Relaxed structures from a DFT study of the reaction SiCH3* → CH3* + Si* on Mo(110) precovered with 12.5 C per nm²

They can include metastable forms and reference structures, such as a clean host or a free molecule. Learned potentials proposed many of the starting structures, and made any amorphous part.

A slab (C14Mo64), relaxed in rev-vdW-DF2 with the first 32 atoms held:
78
Lattice="10.9074 0 0 -3.6358 10.2836 0 0 0 25" pbc="T T F"
Mo 0 0 6
Mo 2.727 0 6
Mo 5.454 0 6
Mo 8.181 0 6
Mo -0.909 2.571 6
Mo 1.818 2.571 6
Mo 4.545 2.571 6
Mo 7.272 2.571 6
Mo -1.818 5.142 6
Mo 0.909 5.142 6
Mo 3.636 5.142 6
Mo 6.363 5.142 6
Mo -2.727 7.713 6
Mo 0 7.713 6
Mo 2.727 7.713 6
Mo 5.454 7.713 6
Mo 0.909 1.285 8.226
Mo 3.636 1.285 8.226
Mo 6.363 1.285 8.226
Mo 9.089 1.285 8.226
Mo 0 3.856 8.226
Mo 2.727 3.856 8.226
Mo 5.454 3.856 8.226
Mo 8.181 3.856 8.226
Mo -0.909 6.427 8.226
Mo 1.818 6.427 8.226
Mo 4.545 6.427 8.226
Mo 7.272 6.427 8.226
Mo -1.818 8.998 8.226
Mo 0.909 8.998 8.226
Mo 3.636 8.998 8.226
Mo 6.363 8.998 8.226
Mo 5.395 0.005 10.42
Mo 1.715 2.534 10.371
Mo 9.94 2.522 10.38
Mo 6.412 5.097 10.442
Mo 5.557 7.626 10.445
Mo 0.039 7.738 10.35
Mo 4.528 10.219 10.388
Mo 2.696 0.023 10.457
Mo 4.447 2.571 10.497
Mo 7.256 2.56 10.531
Mo 9.068 5.145 10.503
Mo 0.986 5.159 10.47
Mo 3.718 5.203 10.515
Mo -2.663 7.743 10.521
Mo 7.222 10.269 10.555
Mo 2.72 7.78 10.678
C 3.308 9.662 12.03
C 5.231 6.17 12.09
C 1.085 7.832 12.279
Mo -0.408 3.787 12.537
C 4.125 2.272 12.578
Mo 2.566 3.594 12.613
Mo -0.526 6.527 12.576
Mo 5.711 1.129 12.715
Mo 5.481 3.955 12.674
Mo 7.343 6.339 12.683
Mo 8.757 1.065 12.759
C 8.86 4.979 12.788
C 1.039 5.089 12.779
C -2.048 7.822 12.845
Mo 4.845 8.394 12.803
Mo -0.492 9.318 12.799
Mo 0.703 1.55 12.87
C 7.112 2.589 12.866
Mo 2.623 6.241 12.883
Mo 7.553 9.298 12.998
Mo 2.244 8.844 13.54
C 5.806 9.802 13.804
C 9.899 2.4 13.926
C 3.792 4.625 13.894
C 1.752 0.199 13.95
Mo 8.255 3.603 14.046
Mo 3.276 1.403 14.249
C 0.997 10.275 14.156
Mo 5.005 6.093 14.27
C 3.598 7.532 14.303
